Relaxed structures: Pm-3m Ni3Si(110) on I-42d AgGaS2(101)

6 cells of Ni3Si(110) on 3 of AgGaS2(101), with [2-2-1] along [1-3-1]; the film is strained by +1.6% and −1.5% in the plane and +0.1% along its normal. The learned potential PET-MAD placed the film on the substrate, for up to three pairs of terminations. DFT then relaxed up to 6 Å on each side of the interface, with the rest of the substrate held and the rest of the film rigid, and the same atoms of each slab alone.

The strained slab of Pm-3m Ni3Si(110) alone (90 Ni and 30 Si atoms), relaxed in r2SCAN+rVV10:
120
Lattice="8.6019 5.9002 0 -8.6019 5.9002 0 0 0 25.6" pbc="T T F"
Ni -2.022 2.567 6.901
Ni 5.057 6.337 6.908
Ni 1.99 2.17 6.986
Ni -3.74 6.093 6.983
Ni 2.027 8.079 6.971
Ni -0.86 10.054 6.984
Ni -4.212 8.39 7.909
Ni 4.361 8.431 7.936
Ni 1.538 10.362 7.943
Si 0.025 2.52 7.98
Si -2.725 4.424 8.02
Ni 1.586 4.426 7.972
Si 5.789 4.482 7.999
Si 3.005 6.39 8.007
Ni 7.299 6.412 7.958
Ni -1.387 6.466 7.957
Si 0.091 8.36 8.041
Si -5.66 6.391 8.057
Ni -2.02 8.498 9.041
Ni 0.864 0.611 9.059
Ni -4.851 4.523 9.08
Ni -0.616 4.475 9.053
Ni 3.753 4.502 9.066
Ni 0.854 6.448 9.055
Ni -2.051 2.493 9.232
Ni 2.332 2.558 9.243
Ni -3.44 6.527 9.241
Ni 5.134 6.481 9.217
Ni 2.297 8.463 9.239
Ni -0.544 10.441 9.248
Ni 0.124 2.527 10.377
Ni -2.749 4.495 10.396
Si 1.54 4.493 10.381
Ni 5.853 4.486 10.401
Ni -5.63 6.435 10.414
Ni 2.966 6.431 10.389
Si -1.305 6.455 10.366
Si 7.292 6.452 10.409
Si -4.178 8.429 10.393
Ni 0.1 8.392 10.391
Si 4.408 8.429 10.403
Si 1.555 10.396 10.388
Ni -2.025 2.529 11.64
Ni 2.256 2.512 11.628
Ni -4.908 4.468 11.596
Ni -0.594 4.499 11.568
Ni 3.693 4.476 11.594
Ni -7.79 6.443 11.585
Ni -3.476 6.442 11.629
Ni 0.83 6.444 11.596
Ni 5.13 6.458 11.613
Ni -2.049 8.399 11.579
Ni 2.257 8.41 11.623
Ni -0.603 10.365 11.63
Si 0.116 2.518 12.833
Si -2.752 4.485 12.833
Ni 1.549 4.485 12.833
Si 5.85 4.485 12.833
Si -5.619 6.452 12.833
Ni -1.318 6.452 12.833
Si 2.983 6.452 12.833
Ni 7.284 6.452 12.833
Ni -4.185 8.418 12.833
Si 0.116 8.418 12.833
Ni 4.417 8.418 12.833
Ni 1.549 10.385 12.833
Ni 2.255 2.503 14.021
Ni -0.612 4.47 14.021
Ni -3.48 6.437 14.021
Ni 5.122 6.437 14.021
Ni 2.255 8.403 14.021
Ni -0.612 10.37 14.021
Ni -2.048 2.5 14.076
Ni -4.916 4.467 14.076
Ni 3.686 4.467 14.076
Ni -7.783 6.434 14.076
Ni 0.819 6.434 14.076
Ni -2.048 8.4 14.076
Ni 0.111 2.51 15.251
Ni -2.756 4.477 15.251
Si 1.551 4.497 15.274
Ni 5.846 4.477 15.251
Ni -5.623 6.444 15.251
Ni 2.979 6.444 15.251
Si -1.316 6.464 15.274
Si 7.286 6.464 15.274
Si -4.183 8.431 15.274
Ni 0.111 8.41 15.251
Si 4.419 8.431 15.274
Si 1.552 10.398 15.274
Ni 2.311 2.58 16.412
Ni -0.557 4.546 16.412
Ni -3.424 6.513 16.412
Ni 5.178 6.513 16.412
Ni 2.311 8.48 16.412
Ni -0.557 10.446 16.412
Ni -1.996 2.559 16.589
Ni -4.864 4.526 16.589
Ni 3.739 4.526 16.589
Ni -7.731 6.492 16.589
Ni 0.871 6.492 16.589
Ni -1.996 8.459 16.589
Si 0.086 2.48 17.607
Si -2.781 4.447 17.607
Si 5.821 4.447 17.607
Si -5.648 6.413 17.607
Si 2.954 6.413 17.607
Si 0.086 8.38 17.607
Ni 1.529 4.462 17.71
Ni -1.339 6.429 17.71
Ni 7.263 6.429 17.71
Ni -4.206 8.396 17.71
Ni 4.396 8.396 17.71
Ni 1.529 10.362 17.71
Ni 2.003 2.185 18.687
Ni -0.864 4.152 18.687
Ni -3.731 6.119 18.687
Ni 4.87 6.119 18.687
Ni 2.003 8.085 18.687
Ni -0.864 10.052 18.687
